Relaxed structures: Fm-3m Ir2P(100) on Fm-3m Cu(100)

2 cells of Ir2P(100) on 5 of Cu(100), with [010] along [01-3]; the film is strained by +2.0% and +2.0% in the plane and −0.5% along its normal. The learned potential PET-MAD placed the film on the substrate, for up to three pairs of terminations. DFT then relaxed up to 6 Å on each side of the interface, with the rest of the substrate held and the rest of the film rigid, and the same atoms of each slab alone.

The interface (35 Cu, 20 Ir and 10 P atoms), relaxed in r2SCAN+rVV10:
65
Lattice="2.5239 5.0479 0 -5.0479 2.5239 0 0 0 38.4" pbc="T T F"
Cu -2.524 2.523 6.92
Cu 0 2.523 6.92
Cu -2.524 5.047 6.92
Cu 0 5.047 6.92
Cu -2.524 7.57 6.92
Cu -1.263 1.261 8.638
Cu -3.787 3.784 8.638
Cu -1.263 3.784 8.638
Cu 1.261 3.784 8.638
Cu -1.263 6.308 8.638
Cu 0.001 0.001 10.416
Cu -2.523 2.525 10.416
Cu 0.001 2.525 10.416
Cu -2.523 5.049 10.416
Cu 0.001 5.049 10.416
Cu -1.262 1.262 12.17
Cu -3.786 3.786 12.17
Cu -1.262 3.786 12.17
Cu 1.262 3.786 12.17
Cu -1.262 6.31 12.17
Cu 0.001 0.001 13.942
Cu -2.525 2.521 13.942
Cu -0.002 2.524 13.942
Cu -2.524 5.047 13.94
Cu 0.001 5.046 13.942
Cu -1.262 1.26 15.71
Cu -3.779 3.796 15.711
Cu -1.274 3.79 15.711
Cu 1.273 3.777 15.71
Cu -1.269 6.296 15.71
Cu -2.534 2.547 17.447
Cu 0.026 2.531 17.446
Cu -0.027 5.036 17.446
Cu -2.516 7.541 17.445
Cu -2.524 5.045 17.623
Ir -1.271 3.409 19.472
Ir -4.155 3.789 19.468
Ir 1.269 4.149 19.468
Ir -0.894 6.296 19.471
P -1.263 1.252 20.568
P -2.527 5.038 20.692
Ir 0.609 1.886 22.081
Ir -1.909 3.125 22.08
Ir 1.897 4.415 22.081
Ir -0.62 5.653 22.08
P -3.791 2.507 23.457
P -0.006 3.769 23.457
Ir 0.626 1.875 24.815
Ir -1.898 3.137 24.815
Ir 1.888 4.399 24.815
Ir -0.636 5.661 24.815
P -1.267 1.244 26.192
P -2.529 5.03 26.192
Ir 0.626 1.874 27.555
Ir -1.897 3.136 27.555
Ir 1.889 4.398 27.555
Ir -0.636 5.66 27.555
P -3.791 2.505 28.912
P -0.005 3.767 28.912
Ir 0.627 1.872 30.303
Ir -1.898 3.134 30.303
Ir 1.888 4.396 30.303
Ir -0.635 5.657 30.303
P -1.268 1.24 31.5
P -2.53 5.026 31.5

The strained slab of Fm-3m Ir2P(100) alone (20 Ir and 10 P atoms), relaxed in r2SCAN+rVV10:
30
Lattice="2.5239 5.0479 0 -5.0479 2.5239 0 0 0 25.6" pbc="T T F"
Ir -1.502 3.261 6.733
Ir -4.292 4.012 6.735
Ir 1.497 4.262 6.733
Ir -0.761 6.034 6.735
P -1.267 1.237 7.997
P -2.528 5.023 7.997
Ir 0.63 1.848 9.398
Ir -1.882 3.136 9.396
Ir 1.869 4.383 9.396
Ir -0.642 5.671 9.398
P -3.793 2.498 10.771
P -0.007 3.76 10.77
Ir 0.624 1.866 12.121
Ir -1.9 3.128 12.121
Ir 1.886 4.39 12.121
Ir -0.638 5.652 12.121
P -1.269 1.235 13.497
P -2.531 5.021 13.497
Ir 0.624 1.865 14.861
Ir -1.899 3.127 14.861
Ir 1.887 4.389 14.861
Ir -0.638 5.651 14.861
P -3.793 2.496 16.218
P -0.007 3.758 16.218
Ir 0.625 1.862 17.609
Ir -1.899 3.124 17.609
Ir 1.887 4.386 17.609
Ir -0.637 5.648 17.609
P -1.27 1.231 18.806
P -2.532 5.017 18.806
